Relaxed surfaces of Pd11Sb2Ni3 (C2/m)

Miller indices refer to the conventional cell with roughly a = 8.6 Å, b = 4.0 Å, c = 27.5 Å, beta = 98.2°. A slab's termination, or an adsorbate's site, needn't be the most stable one. Unless it was free, the lattice is the bulk crystal's, which may come from another functional.

A (001) slab (6 Ni, 22 Pd and 4 Sb atoms, net moment 5.7 μB), relaxed in r2SCAN with the first 21 atoms held:
32
Lattice="4.0658 0 0 2.0329 4.3433 0 0 0 40.0235" pbc="T T F"
Pd 4.066 1.031 11.535
Sb 4.066 3.622 12.43
Pd 2.033 1.882 13.329
Pd 4.066 0.168 14.201
Pd 4.066 2.787 15.042
Pd 2.033 1.043 15.967
Pd 2.033 3.663 16.809
Pd 4.066 1.949 17.681
Sb 2.033 0.209 18.579
Pd 2.033 2.8 19.474
Pd 4.066 1.072 20.359
Pd 4.066 3.699 21.239
Pd 2.033 1.972 22.125
Pd 4.066 0.248 23.038
Sb 4.066 2.874 23.869
Pd 2.033 1.162 24.825
Pd 2.033 3.825 25.77
Pd 4.066 2.09 26.539
Ni 2.033 0.248 27.292
Ni 2.033 2.562 27.997
Ni 4.066 0.546 28.57
Sb 2.033 0.993 7.29
Pd 2.033 3.615 7.934
Pd 4.066 1.895 8.823
Pd 2.033 0.128 9.78
Pd 2.033 2.76 10.628
Ni 4.066 3.022 29.15
Ni 2.033 1.02 29.738
Ni 2.033 3.36 30.402
Pd 4.066 1.479 31.187
Pd 4.066 4.099 31.917
Pd 2.033 2.419 32.686

A (001) slab (12 Ni, 44 Pd and 8 Sb atoms, net moment 10.4 μB), relaxed in r2SCAN with the first 44 atoms held:
64
Lattice="4.7955 0 0 1.3483 7.3649 0 0 0 40.979" pbc="T T F"
Pd 0.934 0.437 11.535
Pd 4.006 4.12 11.535
Sb 3.281 1.535 12.43
Sb 1.557 5.218 12.43
Pd 0.843 2.639 13.329
Pd 3.915 6.321 13.329
Pd 0.152 0.071 14.201
Pd 3.224 3.754 14.201
Pd 2.525 1.182 15.042
Pd 5.597 4.864 15.042
Pd 4.879 2.283 15.967
Pd 3.155 5.966 15.967
Pd 2.455 3.394 16.809
Pd 5.527 7.076 16.809
Pd 1.765 0.826 17.681
Pd 4.837 4.509 17.681
Sb 4.123 1.93 18.579
Sb 2.399 5.612 18.579
Pd 1.674 3.028 19.474
Pd 4.746 6.711 19.474
Pd 0.971 0.454 20.359
Pd 4.042 4.137 20.359
Pd 3.35 1.568 21.239
Pd 1.627 5.251 21.239
Pd 0.924 2.677 22.125
Pd 3.996 6.36 22.125
Pd 0.224 0.105 23.038
Pd 3.296 3.787 23.038
Sb 2.603 1.218 23.869
Sb 5.675 4.901 23.869
Pd 4.986 2.334 24.825
Pd 3.263 6.016 24.825
Pd 2.603 3.463 25.77
Pd 5.675 7.145 25.77
Pd 1.893 0.886 26.539
Pd 4.965 4.568 26.539
Ni 4.158 1.946 27.292
Ni 2.435 5.629 27.292
Ni 1.458 2.927 27.997
Ni 4.53 6.61 27.997
Ni 0.495 0.232 28.57
Ni 3.567 3.914 28.57
Ni 2.743 1.284 29.138
Ni 1.019 4.966 29.138
Sb 4.849 2.251 7.398
Pd 2.43 3.321 8.034
Pd 5.468 7.109 8.079
Pd 4.794 4.501 8.844
Pd 1.715 0.772 8.871
Pd 2.365 5.593 9.689
Pd 4.032 1.892 9.857
Pd 4.72 6.655 10.65
Pd 1.625 3.045 10.67
Ni 4.839 2.293 29.741
Ni 3.134 5.92 29.749
Ni 2.171 3.263 30.422
Ni 5.242 6.937 30.429
Pd 1.38 0.638 31.096
Pd 4.422 4.316 31.22
Pd 3.718 1.758 31.99
Pd 1.98 5.408 31.999
Pd 1.318 2.826 32.78
Pd 4.356 6.566 32.855
Sb 0.568 0.275 33.563

A (10-2) slab (18 Ni, 66 Pd and 12 Sb atoms, net moment 16.8 μB), relaxed in r2SCAN:
96
Lattice="4.0658 0 0 0 29.5973 0 0 0 24.6607" pbc="T T F"
Pd 2.033 10.686 7.225
Pd 0 16.895 7.24
Pd 0 4.508 7.335
Pd 2.033 6.539 7.302
Pd 0 8.589 7.27
Pd 0 12.796 7.302
Pd 2.033 14.842 7.298
Pd 2.033 2.405 7.382
Sb 0 0.585 7.539
Ni 2.033 18.354 7.507
Pd 2.033 28.335 7.525
Pd 0 26.236 7.649
Ni 0 19.514 7.652
Pd 0 22.445 7.825
Sb 2.033 24.429 7.858
Ni 2.033 20.749 8.026
Sb 0 6.599 9.037
Sb 2.033 12.678 8.984
Pd 2.033 8.685 9.096
Pd 0 10.64 9.077
Pd 0 14.947 9.103
Pd 2.033 4.516 9.181
Ni 2.033 16.612 9.171
Pd 0 2.596 9.316
Pd 2.033 0.684 9.535
Ni 0 17.896 9.508
Pd 0 28.348 9.484
Pd 2.033 26.471 9.625
Ni 2.033 19.115 9.692
Pd 2.033 22.573 9.826
Pd 0 24.508 9.795
Pd 0 20.673 9.92
Pd 0 12.769 10.915
Pd 2.033 6.681 11.003
Pd 0 8.658 10.982
Pd 2.033 10.712 11
Pd 2.033 14.739 10.956
Pd 0 4.719 11.073
Pd 2.033 2.779 11.291
Ni 0 16.27 11.258
Pd 0 0.809 11.449
Ni 2.033 17.505 11.42
Pd 0 26.602 11.638
Sb 2.033 28.504 11.593
Ni 0 18.819 11.733
Pd 2.033 24.65 11.743
Pd 2.033 20.532 11.814
Sb 0 22.675 11.804
Pd 2.033 12.814 12.847
Pd 2.033 8.696 12.918
Sb 0 10.671 12.856
Ni 0 14.528 12.928
Pd 0 6.744 13.022
Sb 2.033 4.843 13.068
Pd 0 2.94 13.212
Ni 2.033 15.842 13.24
Pd 2.033 0.97 13.37
Ni 0 17.077 13.403
Pd 0 28.627 13.588
Pd 2.033 18.607 13.704
Pd 0 20.577 13.746
Pd 2.033 22.634 13.661
Pd 0 24.688 13.678
Pd 2.033 26.666 13.657
Pd 0 12.673 14.741
Pd 2.033 10.774 14.835
Pd 0 8.838 14.866
Pd 2.033 6.875 15.035
Ni 2.033 14.232 14.969
Pd 2.033 3.065 15.126
Pd 0 4.998 15.177
Ni 0 15.45 15.153
Pd 0 1.153 15.345
Ni 2.033 16.734 15.489
Pd 2.033 28.83 15.479
Pd 0 18.399 15.558
Pd 0 22.706 15.583
Pd 2.033 24.662 15.565
Sb 0 26.747 15.624
Sb 2.033 20.668 15.677
Ni 2.033 12.597 16.634
Sb 2.033 8.918 16.802
Pd 0 10.901 16.836
Pd 0 7.11 17.012
Ni 0 13.832 17.009
Sb 0 3.164 17.122
Pd 2.033 5.011 17.136
Ni 2.033 14.992 17.154
Pd 2.033 1.344 17.279
Pd 0 28.838 17.326
Pd 0 16.452 17.421
Pd 2.033 18.505 17.363
Pd 0 20.55 17.359
Pd 2.033 22.66 17.436
Pd 0 24.757 17.391
Pd 2.033 26.807 17.359

A (10-1) slab (18 Ni, 66 Pd and 12 Sb atoms, net moment 16.1 μB), relaxed in r2SCAN:
96
Lattice="4.0658 0 0 0 27.01 0 0 0 27.1712" pbc="T T F"
Sb 0 23.818 7.298
Pd 0 9.416 7.483
Pd 2.033 21.993 7.717
Pd 2.033 1.11 7.83
Pd 2.033 7.617 7.947
Pd 2.033 15.687 7.907
Ni 0 14.26 8.274
Pd 0 26.29 8.289
Pd 0 5.605 8.398
Pd 0 20.005 8.366
Ni 0 11.882 8.518
Ni 2.033 13.074 8.485
Pd 2.033 10.456 8.813
Pd 2.033 3.675 8.91
Pd 2.033 24.514 8.934
Sb 2.033 18.269 8.97
Pd 0 1.801 9.473
Pd 0 16.488 9.543
Sb 0 7.954 9.627
Pd 0 22.551 9.592
Pd 2.033 6.095 10.229
Ni 2.033 14.707 10.247
Pd 2.033 20.74 10.184
Pd 2.033 26.933 10.198
Ni 0 13.332 10.372
Ni 2.033 12.134 10.721
Pd 0 4.252 10.788
Pd 0 10.565 10.771
Pd 0 25.062 10.822
Pd 0 18.915 10.886
Sb 2.033 2.405 11.293
Pd 2.033 8.75 11.331
Pd 2.033 17.024 11.445
Sb 2.033 23.248 11.451
Pd 0 0.527 12.002
Pd 0 6.782 12.061
Pd 0 15.214 12.056
Pd 0 21.411 12.071
Ni 2.033 13.677 12.433
Pd 2.033 4.857 12.646
Ni 0 12.368 12.589
Pd 2.033 19.559 12.689
Pd 2.033 25.679 12.659
Ni 2.033 11.029 12.827
Pd 0 9.34 13.208
Pd 0 3.013 13.255
Sb 0 17.687 13.313
Pd 0 23.89 13.371
Pd 2.033 1.148 13.8
Sb 2.033 7.351 13.858
Pd 2.033 22.026 13.917
Pd 2.033 15.698 13.964
Ni 0 14.009 14.344
Pd 0 5.479 14.483
Pd 0 20.182 14.525
Pd 0 26.37 14.512
Ni 2.033 12.671 14.582
Ni 0 11.362 14.738
Pd 2.033 3.627 15.1
Pd 2.033 9.825 15.115
Pd 2.033 18.256 15.11
Pd 2.033 24.512 15.169
Sb 0 1.79 15.72
Pd 0 8.015 15.726
Pd 0 16.288 15.84
Sb 0 22.633 15.878
Pd 2.033 6.124 16.285
Pd 2.033 26.986 16.35
Pd 2.033 14.473 16.4
Pd 2.033 20.787 16.383
Ni 0 12.905 16.45
Ni 2.033 11.706 16.8
Ni 0 10.332 16.924
Pd 0 18.943 16.942
Pd 0 4.298 16.987
Pd 0 25.115 16.973
Sb 2.033 17.084 17.544
Pd 2.033 2.487 17.579
Pd 2.033 8.551 17.628
Pd 2.033 23.238 17.698
Pd 0 0.525 18.238
Sb 0 6.769 18.202
Pd 0 21.364 18.261
Pd 0 14.583 18.358
Ni 0 11.964 18.686
Ni 2.033 13.156 18.653
Pd 2.033 5.033 18.805
Pd 2.033 19.434 18.773
Ni 2.033 10.779 18.897
Pd 2.033 25.759 18.882
Pd 0 17.422 19.224
Pd 0 9.351 19.265
Pd 0 23.928 19.341
Pd 0 3.045 19.455
Pd 2.033 15.623 19.688
Sb 2.033 1.221 19.873

A (20-1) slab (18 Ni, 66 Pd and 12 Sb atoms, net moment 16 μB), relaxed in r2SCAN:
96
Lattice="4.0658 0 0 2.0329 26.7002 0 0 0 27.2008" pbc="T T F"
Pd 2.033 24.517 7.27
Pd 4.066 19.92 7.373
Pd 2.032 15.654 7.488
Pd 4.066 0.533 7.949
Pd 2.033 4.69 8.045
Pd 4.065 9.346 8.04
Ni 4.065 14.284 8.024
Pd 4.066 22.767 7.99
Sb 2.033 18.349 8.188
Ni 2.031 13.155 8.448
Ni 4.065 11.971 8.633
Pd 4.066 25.514 8.743
Sb 4.065 3.078 8.756
Pd 2.032 7.601 8.754
Pd 2.033 21.046 8.875
Pd 4.066 16.675 8.993
Pd 2.032 10.614 9.18
Pd 2.033 1.426 9.561
Pd 4.066 5.77 9.563
Sb 2.033 23.673 9.695
Ni 2.033 15.037 9.95
Pd 4.066 19.292 9.969
Ni 4.066 13.701 10.241
Sb 4.065 8.336 10.404
Pd 2.033 26.308 10.506
Pd 2.033 4.014 10.623
Pd 4.066 21.963 10.62
Ni 2.033 12.592 10.806
Pd 2.033 17.508 10.8
Pd 4.065 11.07 11.077
Pd 4.066 2.226 11.343
Pd 2.032 6.659 11.347
Pd 4.066 24.644 11.421
Pd 2.033 20.243 11.566
Pd 4.066 15.809 11.658
Pd 2.033 9.429 11.972
Pd 2.033 0.561 12.273
Pd 4.066 4.93 12.261
Ni 2.034 14.371 12.275
Pd 2.033 22.882 12.33
Sb 4.066 18.448 12.523
Ni 4.067 13.138 12.608
Pd 4.066 7.629 13.033
Ni 2.033 11.912 13.084
Sb 2.033 3.151 13.154
Pd 4.066 21.122 13.247
Pd 2.033 25.526 13.174
Pd 2.033 16.603 13.484
Pd 4.066 10.347 13.717
Pd 4.066 1.424 14.027
Pd 2.033 5.829 13.953
Sb 4.066 23.799 14.046
Ni 4.065 15.039 14.117
Pd 2.033 19.321 14.168
Ni 2.032 13.812 14.593
Sb 2.033 8.502 14.678
Pd 4.066 4.068 14.87
Ni 4.065 12.58 14.925
Pd 2.033 22.02 14.94
Pd 4.066 26.39 14.927
Pd 4.066 17.522 15.229
Pd 2.033 11.141 15.542
Pd 4.066 6.707 15.634
Pd 2.033 2.306 15.78
Pd 4.066 20.291 15.854
Pd 2.033 24.725 15.858
Pd 2.033 15.88 16.123
Pd 4.066 9.442 16.401
Ni 4.066 14.358 16.395
Pd 2.033 4.987 16.581
Pd 4.066 22.937 16.578
Pd 4.066 0.642 16.695
Sb 2.033 18.615 16.796
Ni 2.033 13.249 16.96
Pd 2.033 7.659 17.232
Ni 4.066 11.914 17.251
Sb 4.066 3.277 17.506
Pd 2.033 21.181 17.638
Pd 4.066 25.524 17.64
Pd 4.067 16.337 18.02
Pd 2.033 10.276 18.208
Pd 4.066 5.904 18.326
Pd 4.066 19.35 18.447
Sb 2.033 23.872 18.445
Pd 2.033 1.437 18.458
Ni 2.034 14.979 18.568
Ni 4.067 13.795 18.753
Sb 4.066 8.601 19.013
Pd 2.033 4.183 19.211
Ni 2.034 12.666 19.176
Pd 2.034 17.605 19.161
Pd 4.066 22.26 19.156
Pd 2.033 26.417 19.252
Pd 4.067 11.297 19.713
Pd 2.033 7.031 19.828
Pd 4.066 2.434 19.931
